Relaxed surfaces of MgPtZn2 (I4/mmm)

Miller indices refer to the conventional cell with roughly a = 3.9 Å, c = 8.1 Å. A slab's termination, or an adsorbate's site, needn't be the most stable one. Unless it was free, the lattice is the bulk crystal's, which may come from another functional.

A (112) slab (4 Mg, 4 Pt and 8 Zn atoms), relaxed in RPBE:
16
Lattice="4.9324 0 0 0 5.5445 0 0 0 21.1988" pbc="T T F"
Mg 4.915 0 6.885
Zn 2.472 1.452 7.071
Zn 2.472 4.092 7.071
Pt 0.007 2.772 7.351
Pt 3.417 0 9.436
Zn 0.895 1.332 9.424
Zn 0.895 4.212 9.424
Mg 3.322 2.772 9.496
Mg 1.868 0 11.702
Zn 4.295 1.44 11.775
Pt 1.773 2.772 11.763
Zn 4.295 4.105 11.775
Pt 0.251 0 13.848
Zn 2.718 1.32 14.128
Zn 2.718 4.224 14.128
Mg 0.276 2.772 14.314

A (112) slab with H added as an adsorbate (1 H, 8 Mg, 8 Pt and 16 Zn atoms), relaxed in RPBE with the first 16 atoms held:
33
Lattice="4.9324 5.5445 0 -4.9324 5.5445 0 0 0 21.1988" pbc="T T F"
Mg -0.018 5.545 5.635
Mg 4.915 5.545 5.635
Zn -2.461 4.092 5.821
Zn 2.472 4.092 5.821
Zn -2.461 6.997 5.821
Zn 2.472 6.997 5.821
Pt 0.007 2.772 6.101
Pt 0.007 8.317 6.101
Zn 0.895 1.332 8.174
Mg -1.611 2.772 8.246
Zn 0.895 4.212 8.174
Pt -1.515 5.545 8.186
Pt 3.417 5.545 8.186
Zn 0.895 6.877 8.174
Mg -1.611 8.317 8.246
Zn 0.895 9.757 8.174
Mg -3.059 5.545 10.438
Mg 1.873 5.544 10.438
Zn -0.636 1.438 10.501
Pt 1.762 2.772 10.505
Zn -0.636 4.106 10.501
Zn -0.645 6.986 10.532
Pt 1.763 8.317 10.51
Zn -0.645 9.648 10.532
Pt 0.304 5.517 12.584
Pt -4.628 5.572 12.584
Zn -2.187 4.19 12.886
Zn 2.751 4.31 12.872
Zn -2.181 6.779 12.872
Zn 2.746 6.899 12.886
Mg 0.305 2.772 13.009
Mg 0.291 8.317 13.016
H -1.682 8.317 13.758

A (112) slab with H added as an adsorbate (1 H, 8 Mg, 8 Pt and 16 Zn atoms), relaxed in RPBE with the first 16 atoms held:
33
Lattice="4.9324 5.5445 0 -4.9324 5.5445 0 0 0 21.1988" pbc="T T F"
Mg -0.018 5.545 5.635
Mg 4.915 5.545 5.635
Zn -2.461 4.092 5.821
Zn 2.472 4.092 5.821
Zn -2.461 6.997 5.821
Zn 2.472 6.997 5.821
Pt 0.007 2.772 6.101
Pt 0.007 8.317 6.101
Zn 0.895 1.332 8.174
Mg -1.611 2.772 8.246
Zn 0.895 4.212 8.174
Pt -1.515 5.545 8.186
Pt 3.417 5.545 8.186
Zn 0.895 6.877 8.174
Mg -1.611 8.317 8.246
Zn 0.895 9.757 8.174
Mg -3.048 5.544 10.45
Mg 1.885 5.544 10.445
Zn -0.607 1.408 10.529
Pt 1.786 2.764 10.531
Zn -0.604 4.096 10.495
Zn -0.605 6.991 10.495
Pt 1.788 8.323 10.534
Zn -0.606 9.68 10.53
Pt 0.268 5.543 12.598
Pt -4.631 5.547 12.7
Zn -2.127 4.19 12.814
Zn -2.128 6.901 12.815
Zn 2.732 4.23 12.877
Zn 2.732 6.856 12.877
Mg 0.31 2.762 13.063
Mg 0.31 8.327 13.06
H -4.206 5.55 14.258

A (112) slab with S added as an adsorbate (8 Mg, 8 Pt, 1 S and 16 Zn atoms), relaxed in RPBE with the first 16 atoms held:
33
Lattice="4.9324 5.5445 0 -4.9324 5.5445 0 0 0 21.1988" pbc="T T F"
Mg -0.018 5.545 5.635
Mg 4.915 5.545 5.635
Zn -2.461 4.092 5.821
Zn 2.472 4.092 5.821
Zn -2.461 6.997 5.821
Zn 2.472 6.997 5.821
Pt 0.007 2.772 6.101
Pt 0.007 8.317 6.101
Zn 0.895 1.332 8.174
Mg -1.611 2.772 8.246
Zn 0.895 4.212 8.174
Pt -1.515 5.545 8.186
Pt 3.417 5.545 8.186
Zn 0.895 6.877 8.174
Mg -1.611 8.317 8.246
Zn 0.895 9.757 8.174
Mg -3.041 5.538 10.441
Mg 1.891 5.551 10.441
Zn -0.613 1.458 10.504
Pt 1.775 2.772 10.505
Zn -0.613 4.087 10.504
Zn -0.657 6.997 10.54
Pt 1.742 8.317 10.496
Zn -0.657 9.636 10.54
Pt 0.267 5.511 12.538
Pt -4.665 5.578 12.538
Zn -2.173 4.071 12.809
Zn 2.759 7.018 12.809
Zn 2.729 4.494 12.934
Zn -2.203 6.595 12.934
Mg 0.467 2.772 13.188
Mg 0.197 8.317 13.166
S -2.003 8.317 14.511
